Relaxed point defects in Ba3Ho2O6 (I4/mmm)

Each is one defect in a periodic cell, named by the atoms that it adds and removes. Nearby atoms may have rearranged, and its site needn't be the most stable one. Unless it was free, the lattice is the bulk crystal's, which may come from another functional.

Hf in place of one Ho atom (Ba15HfHo9O30, charge -1), loosely relaxed in r2SCAN:
55
Lattice="8.7069 -4.3534 0 -4.3534 -8.7069 0 -2.1767 -2.1767 -10.7203" pbc="T T T"
Ba -2.182 -10.888 -10.711
Ba 2.195 -10.865 -10.695
Ba 2.176 -6.557 -10.69
Ba 6.504 -6.551 -10.705
Ba -2.211 -6.509 -10.692
O -4.363 -10.89 -8.993
O 2.181 -13.059 -8.882
O 0.001 -10.889 -8.937
O -2.183 -8.705 -8.946
O 2.155 -8.704 -8.877
O 4.353 -6.514 -8.928
O -2.187 -4.358 -8.883
O 2.174 -4.365 -8.89
O -0.019 -6.534 -8.797
O 4.344 -10.889 -8.736
Ho 0.002 -13.058 -8.559
Ho 4.34 -8.688 -8.575
Ho -0.005 -4.342 -8.565
Ho -4.355 -8.734 -8.549
Ho -0.023 -8.718 -8.542
Ba -2.225 -10.88 -6.782
Ba 2.125 -10.887 -6.824
Ba -2.184 -6.508 -6.833
Ba 2.216 -6.538 -6.818
Ba 6.517 -6.541 -6.782
O 4.338 -8.524 -6.456
O -0.079 -4.235 -6.458
O -4.26 -8.902 -6.445
O -0.006 -8.819 -6.425
O 4.415 -4.377 -6.449
O 2.299 -10.939 -4.256
O -2.288 -6.432 -4.258
O -2.195 -11.073 -4.233
O 2.113 -6.427 -4.247
O 6.511 -6.547 -4.142
Ba 4.344 -8.75 -3.918
Ba -4.356 -8.667 -3.911
Ba 0 -8.707 -3.855
Ba 0.033 -4.361 -3.921
Ba 4.294 -4.335 -3.908
Ho 2.183 -10.916 -2.155
Ho -2.192 -6.499 -2.153
Hf 6.517 -6.532 -2.187
Ho 2.182 -6.524 -2.146
Ho 2.142 -2.195 -2.142
O -2.2 -8.698 -1.98
O -0.015 -10.899 -1.885
O 2.182 -8.722 -1.916
O 4.457 -6.531 -1.921
O 6.513 -4.478 -1.923
O -2.19 -4.228 -1.888
O -0.135 -2.174 -1.916
O 4.346 -10.886 -1.753
O -0.006 -6.527 -1.848
O 2.157 -4.363 -1.741

Hf in place of one Ho atom (Ba15HfHo9O30, atomic moments summing to 0.5 μB), loosely relaxed in r2SCAN:
55
Lattice="8.7069 -4.3534 0 -4.3534 -8.7069 0 -2.1767 -2.1767 -10.7203" pbc="T T T"
Ba 2.205 -10.849 -10.696
Ba 2.199 -6.56 -10.689
Ba 6.489 -6.567 -10.701
Ba -2.229 -6.507 -10.689
O -4.359 -10.907 -9.078
O -0.006 -10.868 -9.004
O -2.202 -8.707 -8.999
O 2.183 -13.054 -8.922
O 2.132 -8.696 -8.888
O 4.355 -6.489 -8.938
O -2.165 -4.366 -8.901
O 2.187 -4.355 -8.932
O 4.339 -10.912 -8.754
O -0.018 -6.529 -8.834
Ho 4.342 -8.689 -8.613
Ho 0.015 -13.034 -8.549
Ho -4.365 -8.762 -8.534
Ho -0.043 -8.708 -8.527
Ho 0.009 -4.345 -8.544
Ba -2.201 -10.891 -6.761
Ba 2.149 -10.853 -6.829
Ba 6.499 -6.566 -6.778
Ba -2.205 -6.496 -6.842
Ba 2.226 -6.547 -6.823
O 4.337 -8.535 -6.472
O 4.414 -4.339 -6.454
O -0.06 -4.228 -6.457
O -4.286 -8.935 -6.447
O -0.049 -8.815 -6.429
O -2.298 -6.473 -4.259
O -2.152 -11.085 -4.215
O 2.303 -10.892 -4.249
O 2.109 -6.408 -4.241
O 6.507 -6.554 -4.13
Ba -4.376 -8.707 -3.901
Ba -0.006 -8.709 -3.864
Ba 4.355 -8.719 -3.916
Ba 0.003 -4.351 -3.911
Ba 4.331 -4.354 -3.901
Ho 2.196 -10.895 -2.167
Ho -2.207 -6.52 -2.175
Ho 2.167 -6.511 -2.161
Hf 6.516 -6.536 -2.155
Ho 2.16 -2.211 -2.148
O -2.196 -8.72 -1.939
O 2.184 -8.7 -1.863
O 4.439 -6.524 -1.92
O 6.523 -4.462 -1.923
O -2.192 -4.252 -1.886
O -0.114 -2.187 -1.918
O 0.006 -10.897 -1.829
O -0.025 -6.528 -1.819
O 4.348 -10.888 -1.695
O 2.16 -4.363 -1.643
Ba -0.003 -8.711 0

Hf in place of one Ho atom (Ba30HfHo19O60, charge +1), relaxed in r2SCAN:
110
Lattice="-6.5301 -2.1767 -10.7203 -4.3534 -13.0603 0 -13.0603 4.3534 0" pbc="T T T"
Ba -19.587 -10.886 -10.707
Ba -15.238 -10.882 -10.707
Ba -10.885 -10.878 -10.707
Ba -19.586 -6.527 -10.707
Ba -15.238 -6.53 -10.687
Ba -10.884 -6.531 -10.688
Ba -19.591 -2.179 -10.707
Ba -15.236 -2.177 -10.689
Ba -10.885 -2.177 -10.689
Ba -6.533 -2.178 -10.714
O -13.06 -6.531 -8.956
O -15.238 -4.352 -8.957
O -10.883 -4.353 -8.959
O -13.059 -2.176 -8.959
O -10.885 -13.069 -8.934
O -17.41 -10.883 -8.933
O -13.062 -10.883 -8.935
O -8.709 -10.882 -8.932
O -19.588 -8.705 -8.934
O -15.235 -8.702 -8.937
O -10.886 -8.701 -8.937
O -17.408 -6.527 -8.935
O -8.712 -6.529 -8.939
O -19.591 -4.351 -8.932
O -6.53 -4.351 -8.935
O -17.408 -2.178 -8.94
O -8.706 -2.179 -8.94
O -15.234 -0.005 -8.938
O -10.884 -0.007 -8.94
O -17.417 2.175 -8.934
Ho -21.766 -8.707 -8.551
Ho -13.06 -4.352 -8.55
Ho -13.061 -13.061 -8.548
Ho -17.413 -8.706 -8.538
Ho -13.061 -8.708 -8.536
Ho -8.708 -8.706 -8.537
Ho -17.416 -4.351 -8.536
Ho -8.706 -4.355 -8.546
Ho -17.412 -0.001 -8.548
Ho -13.059 0.001 -8.538
Ba -15.241 -10.882 -6.806
Ba -10.881 -10.889 -6.807
Ba -19.591 -6.527 -6.806
Ba -15.239 -6.529 -6.794
Ba -10.885 -6.536 -6.798
Ba -6.531 -6.526 -6.805
Ba -15.232 -2.177 -6.799
Ba -10.878 -2.175 -6.8
Ba -6.527 -2.175 -6.825
Ba -15.244 2.179 -6.808
O -8.723 -13.076 -6.46
O -13.059 -4.346 -6.457
O -8.704 -4.34 -6.457
O -17.426 0.011 -6.457
O -8.694 -0.018 -6.458
O -17.412 -8.71 -6.445
O -13.057 -8.697 -6.444
O -8.71 -8.702 -6.446
O -17.41 -4.348 -6.444
O -13.058 -0.011 -6.447
O -15.212 -10.909 -4.237
O -10.88 -10.911 -4.237
O -6.558 -10.905 -4.236
O -15.236 -6.527 -4.237
O -10.86 -6.503 -4.233
O -6.537 -6.502 -4.235
O -15.26 -2.15 -4.234
O -10.858 -2.173 -4.233
O -6.528 -2.179 -4.176
O -15.265 2.172 -4.237
Ba -8.674 -13.027 -3.909
Ba -17.416 -8.708 -3.886
Ba -13.056 -8.706 -3.883
Ba -8.71 -8.704 -3.887
Ba -17.416 -4.351 -3.883
Ba -8.741 -4.387 -3.907
Ba -4.322 -4.388 -3.909
Ba -13.059 -4.348 -3.89
Ba -13.06 -0.003 -3.888
Ba -8.741 0.034 -3.909
Ho -10.883 -10.912 -2.156
Ho -6.533 -6.5 -2.155
Ho -10.855 -2.174 -2.153
Hf -6.53 -2.177 -2.244
Ho -2.207 -2.177 -2.156
Ho -6.537 -10.88 -2.147
Ho -15.237 -6.528 -2.149
Ho -10.879 -6.53 -2.145
Ho -15.235 -2.17 -2.145
Ho -10.886 2.171 -2.148
O -6.533 -4.21 -1.859
O -8.564 -2.174 -1.863
O -4.497 -2.178 -1.861
O -6.529 -0.143 -1.862
O -15.231 -8.713 -1.77
O -10.876 -8.73 -1.811
O -6.54 -8.681 -1.812
O -17.423 -6.533 -1.769
O -13.054 -6.522 -1.769
O -4.366 -6.498 -1.759
O -15.242 -4.344 -1.768
O -10.854 -4.34 -1.758
O -13.036 -2.167 -1.811
O -2.21 -0.011 -1.759
O -8.696 2.146 -1.759
O -13.085 2.168 -1.813
O -8.72 -10.911 -1.747
O -8.696 -6.5 -1.746
O -15.266 0.013 -1.746
O -10.856 -0.011 -1.747

Hf in place of one Ho atom (Ba15HfHo9O30, charge +1), loosely relaxed in HSE06:
55
Lattice="8.7069 -4.3534 0 -4.3534 -8.7069 0 -2.1767 -2.1767 -10.7203" pbc="T T T"
Ba -2.176 -10.89 -10.703
Ba 2.179 -10.896 -10.687
Ba -2.171 -6.537 -10.683
Ba 2.175 -6.524 -10.682
Ba -2.167 -2.175 -10.689
O 4.351 -10.889 -8.953
O 2.178 -8.708 -8.974
O 4.364 -6.529 -8.969
O -2.172 -4.356 -8.966
O 2.182 -13.07 -8.94
O -4.354 -10.887 -8.946
O 0.008 -10.886 -8.943
O -2.171 -8.71 -8.948
O 0.002 -6.534 -8.937
O 2.18 -4.359 -8.938
Ho 4.356 -8.707 -8.559
Ho 0.005 -13.063 -8.54
Ho -4.348 -8.712 -8.542
Ho 0.005 -8.709 -8.53
Ho 0.003 -4.356 -8.54
Ba -2.186 -10.877 -6.802
Ba 2.18 -10.895 -6.799
Ba -2.168 -6.521 -6.8
Ba 2.193 -6.545 -6.801
Ba 6.531 -6.535 -6.818
O -4.351 -8.728 -6.458
O 4.364 -8.678 -6.472
O 4.386 -4.378 -6.455
O -0.037 -4.347 -6.456
O 0.019 -8.712 -6.444
O -2.175 -10.932 -4.236
O 2.233 -10.882 -4.234
O -2.234 -6.526 -4.234
O 2.166 -6.478 -4.238
O 6.534 -6.541 -4.174
Ba 4.318 -8.758 -3.912
Ba -4.31 -8.665 -3.91
Ba 0.009 -8.712 -3.878
Ba 0.048 -4.391 -3.907
Ba 4.311 -4.324 -3.906
Hf 6.534 -6.535 -2.252
Ho 2.183 -10.908 -2.163
Ho -2.176 -6.51 -2.162
Ho 2.201 -6.531 -2.169
Ho 2.158 -2.18 -2.165
O 4.494 -6.526 -1.873
O 6.54 -4.494 -1.877
O -2.179 -4.219 -1.873
O -0.133 -2.184 -1.87
O -0.005 -10.903 -1.817
O -2.189 -8.7 -1.819
O 2.196 -8.719 -1.815
O 0.012 -6.514 -1.81
O 4.357 -10.886 -1.739
O 2.181 -4.356 -1.743

Hf in place of one Ho atom (Ba15HfHo9O30, atomic moments summing to 0.4 μB), relaxed in HSE06:
55
Lattice="8.7069 -4.3534 0 -4.3534 -8.7069 0 -2.1767 -2.1767 -10.7203" pbc="T T T"
Ba -2.178 -10.885 -10.712
Ba 2.21 -10.841 -10.688
Ba 2.21 -6.571 -10.682
Ba 6.479 -6.573 -10.694
Ba -2.236 -6.497 -10.686
O -4.362 -10.906 -9.091
O -0.001 -10.87 -9.008
O -2.202 -8.697 -9.003
O 2.185 -13.057 -8.924
O 2.131 -8.696 -8.862
O 4.356 -6.488 -8.92
O -2.166 -4.363 -8.885
O 2.186 -4.36 -8.923
O -0.016 -6.529 -8.829
O 4.335 -10.911 -8.733
Ho 4.343 -8.688 -8.612
Ho 0.016 -13.034 -8.539
Ho -4.363 -8.764 -8.527
Ho -0.044 -8.71 -8.517
Ho 0.008 -4.341 -8.537
Ba -2.204 -10.891 -6.753
Ba 2.151 -10.851 -6.826
Ba 2.236 -6.552 -6.823
Ba 6.495 -6.571 -6.772
Ba -2.208 -6.491 -6.843
O 4.345 -8.537 -6.478
O 4.415 -4.333 -6.454
O -0.058 -4.216 -6.459
O -4.286 -8.95 -6.45
O -0.064 -8.824 -6.429
O 2.302 -10.878 -4.254
O -2.298 -6.483 -4.265
O -2.141 -11.083 -4.219
O 2.105 -6.413 -4.247
O 6.504 -6.558 -4.126
Ba -4.376 -8.711 -3.909
Ba -0.01 -8.71 -3.868
Ba 4.357 -8.717 -3.924
Ba 4.334 -4.353 -3.908
Ba 0.001 -4.349 -3.92
Ho 2.198 -10.889 -2.18
Ho -2.211 -6.523 -2.189
Ho 2.163 -6.509 -2.173
Hf 6.514 -6.537 -2.155
Ho 2.165 -2.213 -2.159
O -2.199 -8.723 -1.934
O 2.186 -8.696 -1.861
O 4.436 -6.519 -1.933
O 6.529 -4.459 -1.944
O -2.2 -4.256 -1.9
O -0.112 -2.19 -1.937
O 0.01 -10.902 -1.828
O -0.03 -6.522 -1.826
O 4.346 -10.886 -1.683
O 2.161 -4.363 -1.632

Hf in place of one Ho atom (Ba15HfHo9O30, charge -1), relaxed in HSE06:
55
Lattice="8.7069 -4.3534 0 -4.3534 -8.7069 0 -2.1767 -2.1767 -10.7203" pbc="T T T"
Ba -2.178 -10.884 -10.705
Ba 2.188 -10.87 -10.689
Ba 2.177 -6.55 -10.687
Ba -2.207 -6.517 -10.689
Ba 6.506 -6.545 -10.698
O -4.356 -10.893 -8.994
O 2.182 -13.062 -8.874
O -0.002 -10.887 -8.928
O -2.184 -8.702 -8.938
O 2.155 -8.701 -8.872
O 4.352 -6.513 -8.921
O -2.185 -4.361 -8.881
O 2.175 -4.363 -8.881
O -0.014 -6.535 -8.788
O 4.34 -10.89 -8.73
Ho 0.003 -13.057 -8.552
Ho 4.341 -8.687 -8.567
Ho -0.005 -4.344 -8.555
Ho -4.356 -8.738 -8.542
Ho -0.023 -8.718 -8.529
Ba -2.224 -10.879 -6.782
Ba 2.123 -10.881 -6.828
Ba -2.185 -6.505 -6.841
Ba 2.217 -6.542 -6.819
Ba 6.515 -6.549 -6.792
O 4.34 -8.528 -6.453
O -0.079 -4.239 -6.456
O -4.267 -8.904 -6.443
O -0.012 -8.819 -6.421
O 4.414 -4.377 -6.449
O 2.296 -10.928 -4.259
O -2.289 -6.444 -4.263
O 2.111 -6.424 -4.251
O -2.186 -11.069 -4.237
O 6.514 -6.55 -4.152
Ba -4.359 -8.673 -3.909
Ba -0.001 -8.705 -3.856
Ba 4.347 -8.747 -3.916
Ba 0.031 -4.363 -3.922
Ba 4.297 -4.336 -3.909
Ho 2.184 -10.908 -2.165
Ho -2.196 -6.505 -2.165
Ho 2.175 -6.521 -2.159
Hf 6.516 -6.532 -2.202
Ho 2.148 -2.197 -2.154
O -2.197 -8.702 -1.979
O -0.01 -10.895 -1.884
O 2.18 -8.716 -1.916
O -0.013 -6.528 -1.855
O 4.453 -6.526 -1.926
O 6.517 -4.475 -1.929
O -2.193 -4.23 -1.893
O -0.132 -2.177 -1.921
O 4.345 -10.884 -1.76
O 2.16 -4.361 -1.744
